Relaxed structures from a DFT study of interstitial B at the (103)[010] symmetric tilt grain boundary in C11b MoSi2

They can include metastable forms and reference structures, such as a clean host or a free molecule. Learned potentials proposed many of the starting structures, and made any amorphous part.

A periodic cell (BMo60Si120), relaxed in r2SCAN with the first 15 atoms held:
181
Lattice="8.0044 6.1925 0 -8.0044 6.1925 0 0 0 24.2458" pbc="T T T"
Si -2.401 2.335 0
Si 0.8 2.334 0
Mo -4.002 4.344 0
Mo -0.8 4.344 0
Mo 2.401 4.343 0
Mo 5.603 4.344 0
Si -5.603 6.363 0
Si -2.401 6.364 0
Si 0.8 6.364 0
Si 4.002 6.364 0
Si 7.204 6.364 0
Si -4.002 8.527 0
Si -0.8 8.527 0
Si 2.401 8.527 0
Mo 0.8 10.536 0
Mo -0.805 1.867 2.031
Mo 2.393 1.867 2.031
Si -2.403 3.921 2.012
Si 0.798 3.923 2.012
Si 3.999 3.921 2.012
Si -7.206 6.006 2.011
Si -4.007 6.004 2.009
Si -0.802 6.003 2.01
Si 2.398 6.003 2.01
Si 5.603 6.004 2.009
Mo -2.406 8.057 2.022
Mo 0.795 8.057 2.028
Mo 3.995 8.057 2.023
Si -0.8 10.116 2.01
Si 2.396 10.116 2.01
Si 0.799 1.451 4.025
Si -4.019 3.535 4.031
Si -0.798 3.524 4.049
Si 2.396 3.523 4.048
Mo -5.608 5.591 4.043
Mo -2.406 5.584 4.035
Mo 0.799 5.58 4.042
Mo 4.004 5.584 4.036
Mo 7.206 5.591 4.043
Si -4 7.637 4.015
Si -0.803 7.637 4.017
Si 2.4 7.637 4.017
Si 5.597 7.637 4.016
Si -2.387 9.727 4.031
Si 0.799 9.724 4.043
Mo -2.416 3.103 6.044
Si -4.006 5.155 6.034
Si -0.822 5.164 6.012
Si 2.422 5.163 6.012
Si 5.605 5.155 6.034
Si 0.8 7.262 6.05
Mo -3.988 9.295 6.044
Si 0.8 11.347 6.045
Si -0.809 1.036 6.06
Mo 0.8 3.105 6.104
Si -5.595 7.229 6.06
Si -2.393 7.241 6.058
Si 3.994 7.241 6.058
Mo -0.8 9.296 6.059
Mo 2.401 9.296 6.059
Si -1.053 2.633 8.025
Si 2.655 2.633 8.026
Si 0.801 4.973 7.965
Mo 0.801 0.647 8.103
Si -5.609 4.763 8.088
Si -2.408 4.763 8.084
Si 4.011 4.763 8.084
Mo -3.987 6.792 8.085
Mo -0.809 6.817 8.076
Mo 2.412 6.816 8.076
Mo 5.589 6.791 8.085
Si -2.381 8.876 8.063
Si 0.801 8.873 8.067
Si 3.983 8.875 8.063
Si -0.793 10.955 8.088
B 0.801 3.077 8.587
Mo -0.767 4.291 10.044
Mo 2.373 4.291 10.044
Si -2.424 2.25 10.136
Mo -3.983 4.321 10.097
Si -5.575 6.346 10.121
Si 7.179 6.346 10.121
Si -2.379 6.363 10.115
Si 0.802 6.388 10.109
Si 3.982 6.363 10.115
Si -3.975 8.443 10.136
Si -0.8 8.464 10.114
Si 2.405 8.464 10.114
Mo -2.415 10.513 10.097
Mo 0.803 10.518 10.092
Si 0.802 2.093 10.314
Mo -0.81 1.825 12.138
Si -2.393 3.853 12.132
Si 3.996 3.853 12.131
Si -3.991 5.986 12.144
Si -0.801 5.983 12.127
Si 2.405 5.983 12.127
Si 5.595 5.985 12.144
Mo -5.591 8.018 12.139
Mo -2.397 8.021 12.127
Mo 0.802 8.019 12.119
Mo 4.001 8.021 12.127
Si -0.8 10.038 12.139
Si 2.403 10.038 12.139
Si 0.801 3.859 12.154
Si -7.203 5.973 12.152
Mo -0.804 4.314 14.148
Mo 2.406 4.313 14.149
Si -2.416 2.267 14.168
Si 0.801 2.263 14.173
Mo -4.008 4.313 14.164
Si -5.6 6.369 14.167
Si -2.402 6.37 14.161
Si 0.802 6.372 14.159
Si 4.005 6.37 14.161
Si 7.203 6.369 14.167
Si -3.986 8.46 14.168
Si -0.798 8.452 14.157
Si 2.4 8.452 14.158
Mo -2.395 10.505 14.164
Mo 0.801 10.505 14.161
Si -0.801 2.656 16.192
Si 2.406 2.656 16.192
Si -5.602 4.739 16.17
Si -2.403 4.74 16.169
Si 0.802 4.741 16.168
Si 4.007 4.739 16.169
Mo -7.203 6.792 16.171
Mo -4 6.792 16.172
Mo -0.798 6.787 16.168
Mo 2.402 6.787 16.168
Mo 5.604 6.792 16.172
Si -2.396 8.848 16.193
Si 0.802 8.847 16.191
Si 4 8.848 16.193
Si -0.799 10.931 16.169
Si -0.799 1.032 18.181
Mo -2.4 3.085 18.193
Mo 0.802 3.085 18.191
Si -4 5.141 18.21
Si -0.798 5.14 18.209
Si 2.404 5.14 18.209
Si 5.606 5.14 18.21
Si -5.6 7.224 18.181
Si -2.398 7.224 18.18
Si 0.803 7.223 18.179
Si 4.003 7.224 18.18
Mo -4 9.278 18.193
Mo -0.797 9.277 18.193
Mo 2.402 9.277 18.193
Si 0.803 11.333 18.21
Si 0.804 1.431 20.222
Si -4 3.515 20.198
Si -0.798 3.515 20.198
Si 2.404 3.515 20.198
Mo -5.6 5.573 20.212
Mo -2.398 5.573 20.212
Mo 0.803 5.573 20.212
Mo 4.005 5.573 20.212
Si -3.999 7.623 20.222
Si -0.797 7.623 20.222
Si 2.404 7.623 20.222
Si 5.605 7.623 20.222
Si -2.399 9.707 20.198
Si 0.803 9.708 20.199
Mo -0.797 11.766 20.212
Mo -0.794 1.857 22.228
Si -2.398 3.912 22.226
Si 0.804 3.912 22.226
Si 4.006 3.912 22.226
Si -7.201 5.994 22.228
Si -3.998 5.994 22.228
Si -0.798 5.993 22.228
Si 2.405 5.993 22.228
Si 5.605 5.994 22.228
Mo -5.596 8.05 22.229
Mo 0.807 8.05 22.229
Mo -2.395 8.05 22.227
Mo 4.009 8.05 22.227
Si -0.798 10.105 22.226
Si 2.405 10.105 22.226

A periodic cell (BMo60Si120), relaxed in r2SCAN with the first 15 atoms held:
181
Lattice="8.0044 6.1925 0 -8.0044 6.1925 0 0 0 24.2458" pbc="T T T"
Si -2.401 2.335 0
Si 0.8 2.334 0
Mo -4.002 4.344 0
Mo -0.8 4.344 0
Mo 2.401 4.343 0
Mo 5.603 4.344 0
Si -5.603 6.363 0
Si -2.401 6.364 0
Si 0.8 6.364 0
Si 4.002 6.364 0
Si 7.204 6.364 0
Si -4.002 8.527 0
Si -0.8 8.527 0
Si 2.401 8.527 0
Mo 0.8 10.536 0
Mo -0.809 1.865 2.022
Mo 2.394 1.865 2.026
Si -2.408 3.921 2.012
Si 0.796 3.922 2.011
Si 4.001 3.922 2.011
Si -7.205 6.002 2.012
Si -4.007 6.002 2.012
Si -0.805 6.003 2.012
Si 2.398 6.003 2.012
Si 5.602 6.003 2.012
Mo -2.408 8.057 2.023
Mo 0.794 8.057 2.026
Mo 3.994 8.057 2.026
Si -0.8 10.114 2.012
Si 2.398 10.113 2.015
Si 0.794 1.444 4.016
Si -4.007 3.525 4.045
Si -0.817 3.533 4.032
Si 2.399 3.533 4.032
Mo -5.605 5.587 4.046
Mo -2.408 5.585 4.04
Mo 0.795 5.582 4.038
Mo 4.003 5.582 4.038
Mo 7.207 5.585 4.04
Si -4.001 7.637 4.016
Si -0.805 7.633 4.023
Si 2.399 7.635 4.023
Si 5.602 7.633 4.023
Si -2.389 9.726 4.032
Si 0.801 9.718 4.045
Mo 0.788 3.104 6.045
Mo 4.013 3.104 6.045
Si -4.002 5.152 6.04
Si -0.81 5.159 6.032
Si 2.4 5.173 6.019
Si 5.61 5.159 6.032
Si 0.798 11.344 6.04
Si -0.792 1.041 6.073
Mo -2.405 3.097 6.058
Si -5.604 7.235 6.052
Si -2.411 7.234 6.072
Si 0.796 7.238 6.067
Si 4.005 7.237 6.067
Mo -0.798 9.29 6.058
Mo 2.401 9.29 6.066
Si 2.401 2.832 7.869
Si -0.823 2.674 8.04
Si -2.379 8.867 8.04
Si -5.603 4.73 8.086
Si -2.419 4.752 8.079
Si 0.774 4.77 8.08
Si 4.029 4.77 8.08
Mo -7.179 6.82 8.114
Mo -4.027 6.821 8.114
Mo -0.813 6.796 8.084
Mo 2.401 6.79 8.086
Mo 5.615 6.796 8.084
Si 0.799 8.846 8.061
Si 4.003 8.846 8.061
Si -0.782 10.945 8.079
B -5.603 8.002 9.579
Si -2.419 2.243 10.112
Si 0.551 2.292 10.149
Mo -3.989 4.3 10.093
Mo -0.808 4.324 10.089
Mo 2.402 4.266 10.067
Si -2.391 6.352 10.113
Si 0.811 6.354 10.108
Si 3.993 6.354 10.108
Si 7.195 6.351 10.113
Si -0.781 8.435 10.113
Si 2.403 8.436 10.109
Si -3.751 8.484 10.149
Mo -2.391 10.517 10.089
Mo 0.79 10.492 10.093
Si -5.602 6.129 10.259
Mo -0.812 1.826 12.14
Si -2.415 3.848 12.143
Si 0.783 3.86 12.146
Si 4.021 3.86 12.146
Si -0.795 5.987 12.138
Si 2.402 5.99 12.119
Si 5.6 5.987 12.138
Mo -5.602 8.02 12.081
Mo -2.387 8.019 12.14
Mo 0.803 8.019 12.123
Mo 4.002 8.019 12.123
Si -0.786 10.04 12.143
Si -7.23 5.988 12.168
Si -3.974 5.988 12.168
Si 2.402 10.02 12.15
Mo 2.402 4.317 14.139
Si -2.415 2.27 14.17
Si 0.806 2.261 14.151
Mo -4.005 4.32 14.162
Mo -0.803 4.316 14.161
Si -5.602 6.38 14.16
Si -2.388 6.375 14.178
Si 0.801 6.372 14.16
Si 4.004 6.373 14.159
Si 7.193 6.375 14.178
Si -4.006 8.453 14.151
Si -0.786 8.462 14.17
Si 2.402 8.451 14.162
Mo -2.398 10.508 14.161
Mo 0.804 10.512 14.162
Si -0.798 2.658 16.191
Si 2.403 2.66 16.188
Si -5.602 4.743 16.172
Si -2.401 4.741 16.174
Si 0.802 4.741 16.167
Si 4.004 4.741 16.167
Mo -7.202 6.794 16.167
Mo -4.002 6.794 16.167
Mo -0.797 6.793 16.171
Mo 2.403 6.79 16.167
Mo 5.603 6.793 16.171
Si -2.401 8.85 16.191
Si 0.805 8.851 16.195
Si 4.001 8.851 16.195
Si -0.798 10.934 16.174
Si -0.798 1.035 18.181
Mo -2.4 3.088 18.192
Mo 0.803 3.088 18.19
Si -4 5.144 18.211
Si -0.797 5.143 18.211
Si 2.404 5.143 18.209
Si 5.605 5.143 18.211
Si -5.601 7.227 18.18
Si -2.399 7.227 18.181
Si 0.804 7.226 18.182
Si 4.003 7.226 18.182
Mo -4.001 9.28 18.19
Mo -0.798 9.28 18.192
Mo 2.403 9.28 18.193
Si 0.803 11.336 18.211
Si 0.804 1.433 20.222
Si -3.999 3.517 20.199
Si -0.797 3.517 20.198
Si 2.404 3.518 20.198
Mo -5.6 5.575 20.212
Mo -2.398 5.575 20.211
Mo 0.804 5.575 20.212
Mo 4.005 5.575 20.212
Mo 7.207 5.575 20.212
Si -3.999 7.625 20.222
Si -0.797 7.625 20.223
Si 2.405 7.625 20.223
Si 5.606 7.625 20.223
Si -2.399 9.71 20.198
Si 0.803 9.71 20.199
Mo -0.792 1.859 22.226
Si -2.397 3.914 22.227
Si 0.804 3.914 22.227
Si 4.006 3.914 22.227
Si -7.201 5.995 22.229
Si -3.998 5.995 22.229
Si -0.797 5.995 22.229
Si 2.405 5.995 22.229
Si 5.607 5.995 22.229
Mo -5.595 8.051 22.228
Mo -2.394 8.051 22.226
Mo 0.808 8.051 22.227
Mo 4.01 8.051 22.228
Si -0.797 10.106 22.227
Si 2.405 10.106 22.227

A periodic cell (BMo60Si120), relaxed in r2SCAN with the first 15 atoms held:
181
Lattice="8.0044 6.1925 0 -8.0044 6.1925 0 0 0 24.2458" pbc="T T T"
Si -2.401 2.335 0
Si 0.8 2.334 0
Mo -4.002 4.344 0
Mo -0.8 4.344 0
Mo 2.401 4.343 0
Mo 5.603 4.344 0
Si -5.603 6.363 0
Si -2.401 6.364 0
Si 0.8 6.364 0
Si 4.002 6.364 0
Si 7.204 6.364 0
Si -4.002 8.527 0
Si -0.8 8.527 0
Si 2.401 8.527 0
Mo 0.8 10.536 0
Mo -0.81 1.863 2.014
Mo 2.392 1.863 2.012
Si -2.407 3.918 2.013
Si 0.796 3.918 2.013
Si 3.998 3.918 2.013
Si -7.208 5.998 2.011
Si -4.006 5.998 2.011
Si -0.805 5.998 2.011
Si 2.398 5.998 2.011
Si 5.6 5.998 2.011
Mo -2.409 8.055 2.014
Mo 0.792 8.055 2.015
Mo 3.993 8.055 2.015
Si -0.804 10.111 2.013
Si 2.397 10.11 2.014
Si 0.796 1.439 4.014
Si -4.008 3.524 4.04
Si -0.808 3.524 4.036
Si 2.397 3.524 4.037
Mo -5.607 5.582 4.027
Mo -2.408 5.581 4.026
Mo 0.794 5.582 4.025
Mo 4 5.581 4.025
Mo 7.202 5.581 4.026
Si -4.006 7.631 4.014
Si -0.804 7.631 4.017
Si 2.397 7.631 4.018
Si 5.598 7.631 4.017
Si -2.402 9.716 4.036
Si 0.798 9.716 4.041
Mo -2.41 3.097 6.044
Mo 0.787 3.098 6.03
Si -4.01 5.155 6.029
Si -0.808 5.153 6.024
Si 2.397 5.151 6.02
Si 5.603 5.153 6.024
Mo -3.996 9.29 6.03
Mo -0.799 9.29 6.044
Mo 2.398 9.293 6.046
Si 0.8 11.347 6.029
Si -0.804 1.044 6.055
Si -5.607 7.238 6.054
Si -2.405 7.237 6.055
Si 0.797 7.236 6.056
Si 3.999 7.236 6.056
Si -0.812 2.673 8.039
Si 2.398 2.673 8.018
Si 0.788 4.747 8.047
Si 4.01 4.747 8.047
Si -2.396 8.865 8.039
Si 0.801 8.862 8.05
Mo 0.8 0.622 8.075
Si -5.606 4.759 8.076
Si -2.422 4.761 8.064
Mo -4.008 6.814 8.075
Mo -0.809 6.805 8.066
Mo 2.398 6.812 8.054
Mo 5.606 6.805 8.066
Si 3.996 8.862 8.05
Si -0.785 10.954 8.063
Mo 2.4 4.346 9.957
Si -2.415 2.277 10.083
Si 0.776 2.287 10.065
Mo -4.007 4.336 10.089
Mo -0.819 4.333 10.066
Si -5.605 6.397 10.1
Si -2.406 6.388 10.087
Si 0.787 6.386 10.056
Si 4.011 6.386 10.056
Si 7.204 6.388 10.087
Si -3.981 8.479 10.066
Si -0.79 8.47 10.084
Si 2.4 8.478 10.082
Mo -2.385 10.525 10.066
Mo 0.803 10.529 10.088
Mo -0.819 1.843 12.123
Mo 2.401 1.909 12.123
Si -2.423 3.875 12.122
Si 0.518 3.872 12.123
Si 4.283 3.873 12.123
B 2.401 4.201 12.123
Si -7.203 6.032 12.123
Si -4.005 6.032 12.123
Si -0.797 6.012 12.123
Si 5.598 6.012 12.123
Si 2.401 6.16 12.123
Mo -2.384 8.036 12.123
Mo 0.798 8.035 12.123
Mo 4.003 8.036 12.123
Si -0.781 10.068 12.124
Si 2.4 10.066 12.123
Si -5.603 6.397 14.145
Si -2.413 2.278 14.162
Si 0.778 2.287 14.18
Mo -4.006 4.336 14.157
Mo -0.818 4.333 14.18
Si -2.403 6.388 14.159
Si 0.79 6.386 14.19
Si 4.014 6.386 14.19
Si 7.207 6.388 14.159
Si -3.979 8.479 14.181
Si -0.789 8.47 14.163
Si 2.401 8.479 14.164
Mo -2.384 10.526 14.181
Mo 0.804 10.529 14.157
Mo 2.401 4.346 14.289
Mo 0.804 0.622 16.171
Si -0.808 2.673 16.207
Si 2.402 2.673 16.228
Si 0.792 4.747 16.198
Si 4.013 4.747 16.199
Si -5.602 4.759 16.169
Si -2.418 4.761 16.182
Mo -4.004 6.814 16.171
Mo -0.805 6.805 16.18
Mo 2.402 6.812 16.192
Mo 5.61 6.805 16.18
Si -2.392 8.865 16.207
Si 0.805 8.862 16.196
Si 4 8.862 16.196
Si -0.781 10.954 16.182
Si -0.798 1.044 18.191
Mo -2.404 3.097 18.202
Mo 0.793 3.098 18.215
Si -4.004 5.155 18.217
Si -0.802 5.153 18.222
Si 2.403 5.151 18.226
Si 5.609 5.153 18.222
Si -5.601 7.238 18.192
Si -2.4 7.236 18.19
Si 0.802 7.236 18.19
Si 4.005 7.236 18.19
Mo -3.991 9.29 18.215
Mo -0.793 9.29 18.202
Mo 2.403 9.293 18.2
Si 0.806 11.347 18.217
Si 0.803 1.439 20.232
Si -4.001 3.524 20.205
Si -0.801 3.524 20.21
Si 2.404 3.524 20.209
Mo -5.6 5.582 20.219
Mo -2.4 5.581 20.219
Mo 0.801 5.582 20.221
Mo 4.008 5.582 20.221
Mo 7.209 5.581 20.22
Si -3.999 7.631 20.232
Si -0.797 7.631 20.229
Si 2.404 7.631 20.228
Si 5.606 7.631 20.229
Si -2.395 9.716 20.21
Si 0.805 9.716 20.205
Mo -0.794 1.863 22.232
Mo 2.408 1.863 22.234
Si -2.399 3.918 22.233
Si 0.804 3.918 22.233
Si 4.006 3.919 22.233
Si -7.201 5.998 22.235
Si -3.999 5.998 22.235
Si -0.798 5.998 22.235
Si 2.404 5.998 22.235
Si 5.607 5.998 22.235
Mo -2.394 8.055 22.232
Mo 0.808 8.055 22.23
Mo 4.008 8.055 22.231
Si -0.796 10.111 22.232
Si 2.405 10.11 22.232

A periodic cell (BMo60Si120), relaxed in r2SCAN with the first 15 atoms held:
181
Lattice="8.0044 6.1925 0 -8.0044 6.1925 0 0 0 24.2458" pbc="T T T"
Si -2.401 2.335 0
Si 0.8 2.334 0
Mo -4.002 4.344 0
Mo -0.8 4.344 0
Mo 2.401 4.343 0
Mo 5.603 4.344 0
Si -5.603 6.363 0
Si -2.401 6.364 0
Si 0.8 6.364 0
Si 4.002 6.364 0
Si 7.204 6.364 0
Si -4.002 8.527 0
Si -0.8 8.527 0
Si 2.401 8.527 0
Mo 0.8 10.536 0
Mo -0.804 1.868 2.013
Mo 2.398 1.868 2.013
Si -2.404 3.923 2.013
Si 0.798 3.923 2.011
Si 4 3.923 2.01
Si -7.203 6.003 2.009
Si -4.004 6.002 2.011
Si -0.804 6.002 2.009
Si 2.398 6.004 2.007
Si 5.603 6.004 2.007
Mo -2.407 8.06 2.013
Mo 0.795 8.06 2.013
Mo 3.998 8.061 2.015
Si -0.803 10.115 2.011
Si 2.399 10.115 2.013
Si 0.803 1.447 4.011
Si -4.005 3.534 4.04
Si -0.803 3.534 4.036
Si 2.399 3.532 4.036
Mo -5.605 5.59 4.027
Mo -2.406 5.59 4.027
Mo 0.794 5.59 4.02
Mo 3.999 5.591 4.021
Mo 7.204 5.59 4.02
Si -4.005 7.639 4.017
Si -0.809 7.64 4.011
Si 2.396 7.641 4.012
Si 5.603 7.641 4.012
Si -2.404 9.724 4.036
Si 0.798 9.727 4.036
Si -0.779 1.066 6.035
Mo -2.402 3.113 6.042
Mo 0.796 3.11 6.036
Mo 3.999 3.112 6.042
Si -4.005 5.168 6.034
Si -0.804 5.164 6.029
Si 2.391 5.165 6.012
Si 5.608 5.166 6.011
Si 0.774 7.258 6.035
Si 4 7.255 6.032
Mo -0.802 9.303 6.037
Mo 2.396 9.306 6.042
Si 0.798 11.357 6.029
Si -5.604 7.247 6.061
Si -2.406 7.247 6.062
Si -0.794 2.688 8.047
Si 2.391 2.683 8.046
Si 4 4.763 8.029
Mo 2.375 6.833 8.019
Mo 5.624 6.833 8.02
Si -2.397 8.875 8.047
Si 0.788 8.88 8.047
Si 3.999 8.912 8.024
Mo 0.8 0.624 8.069
Si -5.61 4.775 8.08
Si -2.399 4.775 8.08
Si 0.798 4.762 8.066
Mo -4.005 6.827 8.079
Mo -0.806 6.817 8.069
Si -0.803 10.955 8.066
Si 3.998 6.652 9.769
Mo 2.391 4.353 10.027
Mo 5.61 4.353 10.029
Si -2.361 2.306 10.092
Si 0.819 2.299 10.099
Mo -4.003 4.339 10.095
Mo -0.804 4.337 10.086
Si -5.607 6.4 10.101
Si -2.403 6.4 10.101
Si 0.785 6.393 10.084
Si 7.214 6.393 10.084
Si -4.004 8.487 10.118
Si -0.823 8.491 10.099
Si 2.357 8.499 10.092
Mo 0.801 10.529 10.086
B 4 5.536 11.277
Mo -0.805 1.828 12.124
Mo 2.408 1.866 12.137
Si -2.419 3.834 12.127
Si 0.809 3.87 12.126
Si -7.209 6 12.126
Si -4.005 6.015 12.128
Si -0.801 6 12.126
Mo 0.799 8.02 12.124
Mo 3.999 7.951 12.094
Mo -2.414 8.058 12.137
Si 2.412 10.027 12.127
Si -0.814 10.062 12.127
Si 2.301 5.953 12.248
Si 5.698 5.954 12.248
Si 3.999 3.848 12.288
Si -2.406 2.252 14.151
Si 0.798 2.276 14.159
Mo -4.006 4.306 14.153
Mo -0.813 4.317 14.155
Mo 2.377 4.316 14.238
Si 3.999 6.35 14.224
Si -5.605 6.375 14.152
Si -2.405 6.375 14.152
Si 0.763 6.382 14.207
Si 7.235 6.382 14.207
Si -4.006 8.449 14.204
Si 2.399 8.445 14.152
Si -0.805 8.468 14.16
Mo -2.385 10.509 14.239
Mo 0.805 10.509 14.156
Si -0.808 2.658 16.196
Si 2.392 2.655 16.218
Si -5.602 4.741 16.169
Si -2.408 4.741 16.169
Si 0.781 4.739 16.195
Si 3.999 4.735 16.208
Mo -7.2 6.793 16.185
Mo -4.005 6.788 16.18
Mo -0.81 6.793 16.185
Mo 2.393 6.794 16.196
Mo 5.605 6.795 16.196
Si -2.397 8.848 16.219
Si 0.802 8.85 16.197
Si 4 8.846 16.191
Si -0.787 10.932 16.195
Si -0.799 1.034 18.193
Mo -2.404 3.088 18.201
Mo 0.793 3.087 18.208
Si -4.004 5.14 18.216
Si -0.808 5.143 18.22
Si 2.397 5.143 18.227
Si 5.604 5.143 18.227
Si -5.602 7.225 18.194
Si -2.406 7.225 18.194
Si 0.795 7.227 18.193
Si 4 7.226 18.194
Mo -4.004 9.278 18.216
Mo -0.796 9.279 18.209
Mo 2.401 9.28 18.201
Si 0.805 11.335 18.22
Si 0.8 1.431 20.231
Si -4.003 3.516 20.205
Si -0.804 3.516 20.207
Si 2.398 3.516 20.21
Mo -5.602 5.574 20.221
Mo -2.403 5.574 20.221
Mo 0.798 5.573 20.222
Mo 4.002 5.574 20.223
Si -4.003 7.623 20.234
Si -0.801 7.623 20.232
Si 2.4 7.623 20.229
Si 5.602 7.623 20.229
Si -2.4 9.708 20.21
Si 0.803 9.708 20.207
Mo -0.798 11.766 20.222
Mo -0.8 1.858 22.232
Mo 2.402 1.858 22.234
Si -2.402 3.913 22.232
Si 0.8 3.913 22.233
Si 4.003 3.914 22.233
Si -7.203 5.993 22.235
Si -4.002 5.993 22.235
Si -0.801 5.993 22.235
Si 2.401 5.993 22.235
Si 5.605 5.994 22.235
Mo -2.399 8.051 22.235
Mo 0.803 8.051 22.232
Mo 4.003 8.051 22.232
Si -0.799 10.106 22.233
Si 2.402 10.106 22.232

A periodic cell (BMo60Si120), relaxed in r2SCAN with the first 15 atoms held:
181
Lattice="8.0044 6.1925 0 -8.0044 6.1925 0 0 0 24.2458" pbc="T T T"
Si -2.401 2.335 0
Si 0.8 2.334 0
Mo -4.002 4.344 0
Mo -0.8 4.344 0
Mo 2.401 4.343 0
Mo 5.603 4.344 0
Si -5.603 6.363 0
Si -2.401 6.364 0
Si 0.8 6.364 0
Si 4.002 6.364 0
Si 7.204 6.364 0
Si -4.002 8.527 0
Si -0.8 8.527 0
Si 2.401 8.527 0
Mo 0.8 10.536 0
Mo -0.809 1.866 2.021
Mo 2.392 1.867 2.022
Si -2.406 3.921 2.014
Si 0.796 3.923 2.013
Si 3.998 3.923 2.013
Si -7.207 6.003 2.011
Si -4.007 6.003 2.011
Si -0.805 6.003 2.012
Si 2.397 6.003 2.012
Si 5.6 6.003 2.011
Mo -2.411 8.059 2.021
Mo 0.791 8.058 2.022
Mo 3.993 8.058 2.022
Si -0.805 10.114 2.014
Si 2.397 10.114 2.014
Si 0.799 1.447 4.018
Si -4.006 3.53 4.042
Si -0.802 3.53 4.041
Si 2.398 3.532 4.043
Mo -5.607 5.587 4.035
Mo -2.407 5.586 4.033
Mo 0.797 5.588 4.036
Mo 3.998 5.588 4.036
Mo 7.202 5.586 4.033
Si -4.009 7.639 4.018
Si -0.804 7.636 4.019
Si 2.397 7.638 4.019
Si 5.598 7.636 4.019
Si -2.407 9.723 4.041
Si 0.797 9.722 4.042
Si -0.787 1.058 6.049
Si -4.006 5.161 6.029
Si -0.81 5.161 6.025
Si 2.398 5.165 6.032
Si 5.606 5.161 6.025
Si -2.42 7.251 6.049
Mo -0.806 9.296 6.05
Si 0.797 11.353 6.029
Mo -2.402 3.103 6.05
Mo 0.802 3.11 6.059
Mo 3.995 3.11 6.059
Si -5.606 7.247 6.062
Si 0.801 7.238 6.064
Si 3.996 7.238 6.064
Mo 2.398 9.294 6.056
Si 0.777 8.878 8.029
Si 4.021 8.878 8.029
Mo 0.799 0.624 8.08
Si -0.801 2.676 8.053
Si 2.399 2.678 8.067
Si -5.605 4.784 8.063
Si -2.41 4.761 8.069
Si 0.79 4.754 8.065
Si 4.009 4.755 8.065
Mo -4.005 6.816 8.081
Mo -0.815 6.815 8.063
Mo 2.399 6.823 8.105
Mo 5.613 6.815 8.063
Si -2.406 8.869 8.052
Si -0.795 10.954 8.068
Si 2.4 8.691 9.966
Si -2.394 2.291 10.098
Si 0.806 2.296 10.105
Mo -3.997 4.344 10.086
Mo -0.825 4.318 10.075
Mo 2.4 4.383 10.097
Si 0.531 6.348 10.057
Si 4.269 6.348 10.057
Si -5.604 6.405 10.1
Si -2.424 6.403 10.097
Si 7.223 6.403 10.097
Si -4.009 8.488 10.105
Si -0.809 8.484 10.097
Mo -2.379 10.511 10.075
Mo 0.793 10.537 10.086
B 2.4 6.785 10.555
Mo -0.808 1.844 12.125
Mo 2.401 1.858 12.124
Si -2.412 3.849 12.131
Si 0.792 3.859 12.142
Si 4.011 3.859 12.142
Si -7.208 6.009 12.133
Si -3.998 6.009 12.133
Mo -2.393 8.036 12.125
Mo 0.829 7.995 12.086
Mo 3.974 7.995 12.087
Si -0.79 10.042 12.131
Si 2.401 10.059 12.135
Si -0.806 5.983 12.155
Si 5.609 5.983 12.155
Si 2.403 5.898 12.344
Mo -4.004 4.307 14.149
Mo 0.804 10.499 14.149
Si -2.402 2.26 14.15
Si 0.799 2.26 14.158
Mo -0.8 4.314 14.162
Mo 2.402 4.296 14.218
Si -5.602 6.375 14.152
Si -2.407 6.375 14.161
Si 0.777 6.369 14.19
Si 4.029 6.369 14.19
Si 7.213 6.375 14.161
Si -3.999 8.452 14.158
Si -0.798 8.452 14.15
Si 2.402 8.455 14.166
Mo -2.399 10.506 14.163
Si 2.404 2.645 16.206
Si -0.799 2.653 16.194
Si -5.601 4.737 16.166
Si -2.402 4.738 16.17
Si 0.797 4.735 16.187
Si 4.009 4.734 16.187
Mo -7.202 6.785 16.166
Mo -4 6.785 16.166
Mo -0.801 6.79 16.171
Mo 2.403 6.79 16.175
Mo 5.607 6.79 16.172
Si -2.398 8.846 16.194
Si 0.802 8.848 16.191
Si 4.005 8.848 16.191
Si -0.796 10.93 16.17
Si -0.796 1.031 18.184
Mo -2.4 3.084 18.192
Mo 0.8 3.083 18.197
Si -4 5.139 18.211
Si -0.8 5.14 18.215
Si 2.404 5.139 18.217
Si 5.609 5.14 18.215
Si -5.6 7.221 18.184
Si -2.4 7.223 18.184
Si 0.803 7.223 18.184
Si 4.005 7.223 18.184
Mo -3.996 9.275 18.198
Mo -0.796 9.276 18.192
Mo 2.404 9.277 18.191
Si 0.804 11.331 18.211
Si 0.804 1.43 20.225
Si -3.999 3.515 20.2
Si -0.798 3.514 20.202
Si 2.405 3.514 20.203
Mo -5.599 5.572 20.212
Mo -2.398 5.572 20.213
Mo 0.804 5.572 20.214
Mo 4.007 5.572 20.214
Si -3.999 7.622 20.225
Si -0.796 7.622 20.224
Si 2.405 7.622 20.224
Si 5.607 7.622 20.224
Si -2.396 9.707 20.202
Si 0.805 9.707 20.2
Mo -0.796 11.764 20.213
Mo -0.792 1.857 22.227
Si -2.398 3.913 22.229
Si 0.804 3.913 22.229
Si 4.007 3.913 22.229
Si -7.2 5.993 22.23
Si -3.998 5.993 22.231
Si -0.797 5.993 22.231
Si 2.405 5.993 22.23
Si 5.608 5.993 22.231
Mo -5.595 8.05 22.229
Mo -2.392 8.05 22.228
Mo 0.809 8.05 22.227
Mo 4.011 8.05 22.227
Si -0.796 10.105 22.228
Si 2.406 10.105 22.228
